Relaxed structures from a DFT study of the aqueous cleavage of the Si-O bond of Si(OSiH3)(OH)F-OSiH3 (a cluster model of SiO2) by acid hydrolysis with H3O⁺; 3 further explicit waters

They can include metastable forms and fragments. Learned potentials proposed many of the starting structures.

The reactants' complex (1 F, 16 H, 7 O and 3 Si atoms, charge +1, singlet), relaxed in B3LYP-D4 in a continuum of water:
27
pbc="F F F"
O -0.74 1.838 0.204
Si -1.279 0.885 -0.995
F -2.179 1.822 -1.939
O -0.064 0.358 -1.898
Si 0.874 -0.67 -2.78
O -2.223 -0.292 -0.448
Si -2.543 -1.856 -0.024
O 0.529 -1.181 1.23
O -0.846 0.733 2.636
O 1.962 2.351 0.154
O 2.581 -0.072 0.318
H -0.823 1.509 1.14
H 0.195 -0.962 -4.064
H 2.17 -0.003 -3.034
H 1.08 -1.924 -2.023
H -3.907 -2.175 -0.505
H -1.561 -2.761 -0.661
H -2.491 -1.981 1.449
H 0.065 -0.583 1.863
H 0.698 -2.006 1.71
H 3.334 -0.182 0.925
H -1.729 0.494 2.963
H -0.415 1.205 3.367
H 0.976 2.307 0.13
H 2.229 2.745 -0.692
H 1.742 -0.557 0.735
H 2.365 0.958 0.238

The products' complex (1 F, 16 H, 7 O and 3 Si atoms, charge +1, singlet), relaxed in B3LYP-D4 in a continuum of water:
27
pbc="F F F"
O 1.125 1.987 0.219
Si 1.644 0.586 0.831
F 3.117 0.912 1.382
O 0.768 0.014 2.053
Si 0.014 0.257 3.506
O -0.642 -1.88 -0.552
Si -1.667 -2.227 0.721
O -0.88 -0.09 -2.403
O -1.327 2.041 -0.985
O 1.686 0.021 -2.895
O 1.739 -0.621 -0.258
H 0.231 2.045 -0.2
H -0.512 -1.047 3.96
H 0.995 0.785 4.483
H -1.093 1.225 3.327
H -0.958 -3.061 1.719
H -2.809 -2.957 0.132
H -2.144 -0.979 1.363
H 0.089 -0.014 -2.689
H -0.898 -0.838 -1.712
H -1.105 0.763 -1.896
H 2.041 0.887 -3.158
H -1.533 2.852 -1.48
H -2.059 1.927 -0.356
H 2.032 -0.614 -3.545
H 0.28 -1.579 -0.351
H 1.866 -0.395 -1.214

An intermediate (1 F, 16 H, 7 O and 3 Si atoms, charge +1, singlet), relaxed in B3LYP-D4 in a continuum of water:
27
pbc="F F F"
O -0.649 -0.99 -0.921
Si 0.183 -0.789 0.527
F 0.17 -2.459 0.836
O -0.667 -0.406 1.879
Si -1.333 -1.229 3.146
O 1.821 -0.682 0.488
Si 3.095 -1.723 0.626
O 1.148 1.799 -2.3
O -1.289 0.859 -2.547
O 0.185 1.084 0.156
O -2.23 2.187 -0.488
H -0.88 -1.907 -1.14
H -0.29 -1.964 3.9
H -1.964 -0.221 4.029
H -2.365 -2.181 2.669
H 4.328 -0.919 0.46
H 3.04 -2.762 -0.43
H 3.102 -2.37 1.959
H 1.861 1.278 -2.703
H 1.366 2.728 -2.479
H -0.383 1.291 -2.658
H -1.076 0.033 -1.965
H -1.782 1.459 -1.903
H -0.704 1.518 0.091
H 0.681 1.367 -0.655
H -3.047 1.845 -0.087
H -2.322 3.154 -0.492

An intermediate (1 F, 16 H, 7 O and 3 Si atoms, charge +1, singlet), relaxed in B3LYP-D4 in a continuum of water:
27
pbc="F F F"
O 1.748 1.386 1.635
Si 1.617 0.237 0.46
F 3.265 0.23 0.168
O 1.509 -1.358 0.851
Si 2.491 -2.678 0.993
O -0.315 0.215 0.735
Si -1.226 -1.15 1.169
O 1.233 0.694 -1.108
O -1.596 2.443 0.333
O -2.764 1.126 -1.763
O -0.732 -0.056 -2.554
H 0.941 1.627 2.11
H 3.537 -2.438 2.014
H 3.127 -2.989 -0.309
H 1.63 -3.807 1.412
H -1.123 -2.181 0.12
H -0.794 -1.651 2.487
H -2.612 -0.636 1.246
H -0.81 1.088 0.595
H -3.12 1.72 -2.443
H 2.001 0.873 -1.675
H -2.111 2.764 1.092
H -1.011 3.177 0.082
H -1.622 0.444 -2.226
H -2.459 1.705 -1.023
H 0.052 0.232 -1.955
H -0.856 -1.016 -2.445
